Relaxed point defects in Na3CrO4 (Pmn21)

Each is one defect in a periodic cell, named by the atoms that it adds and removes. Nearby atoms may have rearranged, and its site needn't be the most stable one. Unless it was free, the lattice is the bulk crystal's, which may come from another functional.

One interstitial He atom (Cr2HeNa6O8, net moment 2 μB), relaxed in r2SCAN with the lattice free:
17
Lattice="0 0.0411 -5.4867 -0.0001 -5.9997 -10.9286 -7.0477 0 0" pbc="T T T"
O -6.968 -5.496 -13.169
O -3.444 -4.868 -12.621
Cr -3.444 -4.998 -10.929
Na -6.968 -5.249 -10.827
O -4.87 -4.239 -10.383
O -2.018 -4.239 -10.383
Na -5.253 -4.088 -8.131
Na -1.636 -4.088 -8.131
O -5.531 -1.835 -7.699
O -1.357 -1.835 -7.699
He -6.968 -3.32 -6.181
Na -5.133 -2.041 -5.413
Na -1.755 -2.041 -5.413
O -3.444 -0.586 -4.973
O -6.968 -1.24 -4.444
Cr -6.968 -1.125 -2.752
Na -3.444 -0.917 -2.659
